Relaxed structures: NiNbP2

In NiNbP2, one Nb atom in 8 was replaced by Ta or W. All runs used one cell of 32 atoms, in which the atoms and the lattice relaxed.

NiNbP2 (P63/mmc), relaxed in PBEsol (our DFT code):
{"group": "P6_3/mmc", "cell": {"a": 3.35, "c": 11.291}, "sites": [["Nb", "2b", 0, 0, 0.25], ["Ni", "2a", 0, 0, 0], ["P", "4f", "1/3", "2/3", 0.6064]]}

NiNbP2 (P63/mmc), relaxed in LDA (VASP):
{"group": "P6_3/mmc", "cell": {"a": 3.339, "c": 11.251}, "sites": [["Nb", "2b", 0, 0, 0.25], ["Ni", "2a", 0, 0, 0], ["P", "4f", "1/3", "2/3", 0.6055]]}

NiNbP2 (P63/mmc), relaxed in r2SCAN-L (VASP):
{"group": "P6_3/mmc", "cell": {"a": 3.384, "c": 11.445}, "sites": [["Nb", "2b", 0, 0, 0.25], ["Ni", "2a", 0, 0, 0], ["P", "4f", "1/3", "2/3", 0.6082]]}

NiNbP2 (P63/mmc), relaxed in HSE06 (our DFT code):
{"group": "P6_3/mmc", "cell": {"a": 3.348, "c": 11.361}, "sites": [["Nb", "2b", 0, 0, 0.25], ["Ni", "2a", 0, 0, 0], ["P", "4f", "1/3", "2/3", 0.1072]]}

Ta substituting for Nb in NiNbP2 (P63/mmc), 1 in 8, relaxed in r2SCAN (our DFT code):
{"group": "P-6m2", "cell": {"a": 6.748, "c": 11.38}, "sites": [["Nb", "1b", 0, 0, 0.5], ["Nb", "3j", 0.5006, 0.0012, 0], ["Nb", "3k", 0.5001, 0.0002, 0.5], ["Ni", "2g", 0, 0, 0.25], ["Ni", "6n", 0.0003, 0.5002, 0.2499], ["P", "2h", "1/3", "2/3", 0.3573], ["P", "2i", "2/3", "1/3", 0.1435], ["P", "6n", 0.1664, 0.3329, 0.1424], ["P", "6n", 0.3332, 0.1666, 0.3569], ["Ta", "1a", 0, 0, 0]]}

Ta substituting for Nb in NiNbP2 (P63/mmc), 1 in 8, relaxed in PBEsol (our DFT code):
{"group": "P-6m2", "cell": {"a": 6.699, "c": 11.293}, "sites": [["Nb", "1b", 0, 0, 0.5], ["Nb", "3j", 0.5003, 0.0005, 0], ["Nb", "3k", 0.0001, 0.5, 0.5], ["Ni", "2g", 0, 0, 0.2501], ["Ni", "6n", 0, 0.5, 0.2499], ["P", "2h", "1/3", "2/3", 0.3566], ["P", "2i", "2/3", "1/3", 0.1438], ["P", "6n", 0.1666, 0.3332, 0.1434], ["P", "6n", 0.3333, 0.1666, 0.3564], ["Ta", "1a", 0, 0, 0]]}

Ta substituting for Nb in NiNbP2 (P63/mmc), 1 in 8, relaxed in LDA (VASP):
{"group": "P-6m2", "cell": {"a": 6.676, "c": 11.25}, "sites": [["Nb", "1b", 0, 0, 0.5], ["Nb", "3j", 0.5006, 0.0012, 0], ["Nb", "3k", 0.5002, 0.0003, 0.5], ["Ni", "2g", 0, 0, 0.2499], ["Ni", "6n", 0.0004, 0.5002, 0.2499], ["P", "2h", "1/3", "2/3", 0.3558], ["P", "2i", "2/3", "1/3", 0.145], ["P", "6n", 0.1664, 0.3328, 0.144], ["P", "6n", 0.3332, 0.1666, 0.3553], ["Ta", "1a", 0, 0, 0]]}

Ta substituting for Nb in NiNbP2 (P63/mmc), 1 in 8, relaxed in r2SCAN-L (VASP):
{"group": "P-6m2", "cell": {"a": 6.767, "c": 11.447}, "sites": [["Nb", "1b", 0, 0, 0.5], ["Nb", "3j", 0.5004, 0.0007, 0], ["Nb", "3k", 0.5, 0, 0.5], ["Ni", "2g", 0, 0, 0.2502], ["Ni", "6n", 0.0001, 0.5, 0.2499], ["P", "2h", "1/3", "2/3", 0.3584], ["P", "2i", "2/3", "1/3", 0.1421], ["P", "6n", 0.1665, 0.333, 0.1414], ["P", "6n", 0.3333, 0.1666, 0.3582], ["Ta", "1a", 0, 0, 0]]}

Ta substituting for Nb in NiNbP2 (P63/mmc), 1 in 8, relaxed in HSE06 (our DFT code):
{"group": "P-6m2", "cell": {"a": 6.694, "c": 11.365}, "sites": [["Nb", "1b", 0, 0, 0.5], ["Nb", "3j", 0.5005, 0.0011, 0], ["Nb", "3k", 0.5002, 0.0004, 0.5], ["Ni", "2g", 0, 0, 0.2501], ["Ni", "6n", 0.0003, 0.5002, 0.25], ["P", "2h", "1/3", "2/3", 0.3577], ["P", "2i", "2/3", "1/3", 0.1432], ["P", "6n", 0.1667, 0.3335, 0.1426], ["P", "6n", 0.3332, 0.1666, 0.3571], ["Ta", "1a", 0, 0, 0]]}

W substituting for Nb in NiNbP2 (P63/mmc), 1 in 8, relaxed in r2SCAN (our DFT code):
{"group": "P-6m2", "cell": {"a": 6.738, "c": 11.349}, "sites": [["Nb", "1b", 0, 0, 0.5], ["Nb", "3j", 0.501, 0.0019, 0], ["Nb", "3k", 0.5001, 0.0001, 0.5], ["Ni", "2g", 0, 0, 0.2485], ["Ni", "6n", 0.5002, 0.0004, 0.2489], ["P", "2h", "1/3", "2/3", 0.3565], ["P", "2i", "2/3", "1/3", 0.144], ["P", "6n", 0.1654, 0.3308, 0.1403], ["P", "6n", 0.3334, 0.1667, 0.357], ["W", "1a", 0, 0, 0]]}

W substituting for Nb in NiNbP2 (P63/mmc), 1 in 8, relaxed in PBEsol (our DFT code):
{"group": "P-6m2", "cell": {"a": 6.689, "c": 11.264}, "sites": [["Nb", "1b", 0, 0, 0.5], ["Nb", "3j", 0.5008, 0.0016, 0], ["Nb", "3k", 0.5001, 0.0001, 0.5], ["Ni", "2g", 0, 0, 0.2486], ["Ni", "6n", 0.5001, 0.0003, 0.249], ["P", "2h", "1/3", "2/3", 0.3559], ["P", "2i", "2/3", "1/3", 0.1445], ["P", "6n", 0.1657, 0.3313, 0.1413], ["P", "6n", 0.3334, 0.1667, 0.3563], ["W", "1a", 0, 0, 0]]}

W substituting for Nb in NiNbP2 (P63/mmc), 1 in 8, relaxed in LDA (VASP):
{"group": "P-6m2", "cell": {"a": 6.667, "c": 11.221}, "sites": [["Nb", "1b", 0, 0, 0.5], ["Nb", "3j", 0.501, 0.0019, 0], ["Nb", "3k", 0.5001, 0.0003, 0.5], ["Ni", "2g", 0, 0, 0.2485], ["Ni", "6n", 0, 0.5, 0.2489], ["P", "2h", "1/3", "2/3", 0.355], ["P", "2i", "2/3", "1/3", 0.1456], ["P", "6n", 0.1655, 0.331, 0.1419], ["P", "6n", 0.3333, 0.1667, 0.3553], ["W", "1a", 0, 0, 0]]}

W substituting for Nb in NiNbP2 (P63/mmc), 1 in 8, relaxed in r2SCAN-L (VASP):
{"group": "P-6m2", "cell": {"a": 6.758, "c": 11.416}, "sites": [["Nb", "1b", 0, 0, 0.5], ["Nb", "3j", 0.5008, 0.0017, 0], ["Nb", "3k", 0.5, 0.0001, 0.5], ["Ni", "2g", 0, 0, 0.2486], ["Ni", "6n", 0.5003, 0.0006, 0.2489], ["P", "2h", "1/3", "2/3", 0.3577], ["P", "2i", "2/3", "1/3", 0.1426], ["P", "6n", 0.1655, 0.331, 0.1392], ["P", "6n", 0.3334, 0.1667, 0.3583], ["W", "1a", 0, 0, 0]]}

W substituting for Nb in NiNbP2 (P63/mmc), 1 in 8, relaxed in HSE06 (our DFT code):
{"group": "P-6m2", "cell": {"a": 6.681, "c": 11.34}, "sites": [["Nb", "1b", 0, 0, 0.5], ["Nb", "3j", 0.5009, 0.0017, 0], ["Nb", "3k", 0.5002, 0.0004, 0.5], ["Ni", "2g", 0, 0, 0.2488], ["Ni", "6n", 0.5002, 0.0003, 0.249], ["P", "2h", "1/3", "2/3", 0.3566], ["P", "2i", "2/3", "1/3", 0.144], ["P", "6n", 0.1656, 0.3312, 0.1403], ["P", "6n", 0.3336, 0.1668, 0.357], ["W", "1a", 0, 0, 0]]}
